Relaxed structures: C2/m Pt3Si(11-1) on P6/mmm SrAg5(0001)

1 cell of Pt3Si(11-1) on 1 of SrAg5(0001), with [112] along [11-20]; the film is strained by +3.9% and +1.2% in the plane and −2.4% along its normal. The learned potential PET-MAD placed the film on the substrate, for up to three pairs of terminations. DFT then relaxed up to 6 Å on each side of the interface, with the rest of the substrate held and the rest of the film rigid, and the same atoms of each slab alone.

The interface (15 Ag, 18 Pt, 6 Si and 3 Sr atoms), relaxed in r2SCAN+rVV10:
42
Lattice="5.6969 0 0 -2.8484 4.9336 0 0 0 38.4" pbc="T T F"
Ag 2.848 1.652 6.928
Ag -0.002 3.29 6.925
Sr 0.002 0.004 7.164
Ag 1.424 2.467 9.236
Ag 4.272 2.467 9.237
Ag -0.003 4.931 9.236
Sr 0 0 11.52
Ag 2.848 1.645 11.52
Ag 0 3.289 11.52
Ag 1.417 2.466 13.757
Ag 4.267 2.464 13.812
Ag -0.003 4.93 13.806
Ag 2.753 1.669 16.057
Ag 0.068 3.262 16.063
Sr 2.829 4.925 16.114
Ag -1.413 2.457 18.232
Ag 2.795 0.035 18.311
Ag 1.45 2.51 18.541
Pt 0.008 0.106 19.167
Pt -0.297 3.428 20.591
Pt 3.722 1.099 20.748
Si 3.011 3.379 20.721
Pt 1.589 2.324 22.279
Si 2.321 0.028 22.407
Pt 5.61 0.029 22.497
Pt -1.235 2.553 23.085
Pt 0.728 4.246 24.257
Si 0.03 1.865 24.916
Pt 2.462 1.872 24.864
Pt -2.044 4.48 25.061
Pt 4.356 0.781 26.595
Si 2.285 3.396 26.741
Pt -0.155 3.392 26.808
Pt 1.572 0.995 27.412
Pt 3.536 2.655 28.559
Pt 5.221 0.243 29.073
Si 2.774 0.256 29.306
Pt 0.65 2.848 29.417
Pt -1.455 4.103 30.97
Si -0.706 1.816 31.084
Pt 2.548 1.778 31.119
Pt 1.511 4.551 31.496

The strained slab of C2/m Pt3Si(11-1) alone (18 Pt and 6 Si atoms), relaxed in r2SCAN+rVV10:
24
Lattice="5.6969 0 0 -2.8484 4.9336 0 0 0 25.6" pbc="T T F"
Pt 0.804 0.632 7.142
Pt -0.267 3.397 7.505
Si 3.017 3.356 7.567
Pt 3.742 1.067 7.656
Pt 1.617 2.346 9.211
Si 2.339 0 9.312
Pt 5.591 0.01 9.551
Pt -1.258 2.53 10.088
Pt 0.698 4.234 11.22
Pt 2.42 1.831 11.821
Si 0.012 1.807 11.885
Pt -2.062 4.423 12.03
Pt 4.338 0.724 13.563
Si 2.268 3.339 13.71
Pt -0.173 3.335 13.776
Pt 1.554 0.938 14.38
Pt 3.518 2.597 15.528
Pt 5.204 0.186 16.041
Si 2.756 0.199 16.274
Pt 0.632 2.791 16.386
Pt -1.473 4.046 17.938
Pt 2.53 1.721 18.087
Si -0.723 1.759 18.052
Pt 1.493 4.494 18.464

The interface (15 Ag, 18 Pt, 6 Si and 3 Sr atoms), relaxed in r2SCAN+rVV10:
42
Lattice="5.6969 0 0 -2.8484 4.9336 0 0 0 38.4" pbc="T T F"
Ag 2.843 0.004 6.812
Ag 1.418 2.469 6.811
Ag 4.268 2.471 6.81
Sr 0.004 0.002 8.945
Ag 2.849 1.65 9.065
Ag 0.004 3.293 9.066
Ag 2.848 0 11.325
Ag -1.424 2.467 11.325
Ag 1.424 2.467 11.325
Sr 0.01 0.004 13.579
Ag 2.829 1.661 13.604
Ag 0.041 3.281 13.596
Ag -1.402 2.479 15.839
Ag 2.862 0.009 15.86
Ag 1.444 2.481 15.902
Sr 5.686 0.016 18.025
Ag 2.981 1.646 18.151
Ag -0.052 3.324 18.152
Pt 1.339 2.21 20.219
Pt 0.334 4.906 20.501
Pt -1.434 2.632 20.59
Si 0.825 0.015 21.008
Si 2.876 1.595 22.345
Pt 2.086 3.908 22.406
Pt 0.343 1.664 22.698
Pt -0.801 4.178 23.139
Pt 3.988 0.943 24.333
Si 0.501 3.473 25.015
Pt 2.924 3.49 24.97
Pt 1.275 1.154 25.161
Pt -0.87 2.389 26.694
Si 5.604 0.07 26.841
Pt 3.164 0.066 26.907
Pt 2.043 2.603 27.511
Pt -1.69 4.263 28.658
Pt -0.005 1.851 29.172
Si 3.245 1.864 29.405
Pt 1.12 4.457 29.516
Pt 1.864 0.777 31.069
Si -0.235 3.424 31.183
Pt 3.019 3.386 31.218
Pt 4.83 1.225 31.595

The interface (15 Ag, 18 Pt, 6 Si and 3 Sr atoms), relaxed in r2SCAN+rVV10:
42
Lattice="5.6969 0 0 -2.8484 4.9336 0 0 0 38.4" pbc="T T F"
Ag 2.843 0.004 6.868
Ag 1.418 2.469 6.867
Ag 4.268 2.471 6.866
Sr 0.004 0.002 9.001
Ag 2.849 1.65 9.121
Ag 0.004 3.293 9.122
Ag 2.848 0 11.381
Ag -1.424 2.467 11.381
Ag 1.424 2.467 11.381
Sr 5.692 0.002 13.636
Ag 2.83 1.651 13.647
Ag 0.009 3.284 13.67
Ag 2.83 0.012 15.941
Ag 1.427 2.447 15.911
Ag 4.248 2.445 15.939
Ag 0.033 3.253 18.128
Sr 2.842 4.902 18.103
Ag 2.757 1.686 18.326
Pt 0.557 4.817 20.351
Si 1.145 2.52 20.451
Pt -1.268 2.556 20.456
Pt 0.463 0.229 21.058
Pt 2.502 1.865 22.253
Si -1.017 4.402 22.813
Pt 1.395 4.44 22.895
Pt -0.275 2.101 23.065
Pt 3.341 3.363 24.551
Pt 1.668 1.006 24.799
Si 4.072 1.038 24.763
Pt 0.509 3.552 25.342
Pt 5.35 0.322 26.56
Si 1.832 2.807 27.097
Pt -1.479 2.887 27.153
Pt 2.578 0.473 27.412
Pt 0.472 1.747 28.748
Pt 1.727 4.29 29.011
Si -1.507 4.363 29.259
Pt 3.454 1.968 29.656
Pt -0.162 3.357 31.01
Pt 1.503 0.939 31.212
Si 4.803 1.087 31.333
Pt 2.488 3.798 31.532

The strained slab of C2/m Pt3Si(11-1) alone (18 Pt and 6 Si atoms), relaxed in r2SCAN+rVV10:
24
Lattice="5.6969 0 0 -2.8484 4.9336 0 0 0 25.6" pbc="T T F"
Pt 0.5 4.858 7.244
Si 1.058 2.625 7.458
Pt -1.33 2.766 7.533
Pt 0.357 0.352 7.733
Pt 2.452 1.774 9.145
Si -1.112 4.322 9.458
Pt 1.355 4.399 9.729
Pt -0.254 2.008 9.995
Pt 3.358 3.377 11.343
Si 4.029 0.995 11.618
Pt 1.665 0.982 11.694
Pt 0.492 3.501 12.182
Pt 5.333 0.271 13.4
Si 1.815 2.756 13.937
Pt -1.496 2.835 13.993
Pt 2.561 0.422 14.253
Pt 0.455 1.696 15.588
Pt 1.71 4.239 15.852
Si -1.524 4.311 16.1
Pt 3.437 1.917 16.496
Pt -0.179 3.306 17.85
Pt 1.486 0.888 18.052
Si 4.785 1.036 18.174
Pt 2.471 3.747 18.372
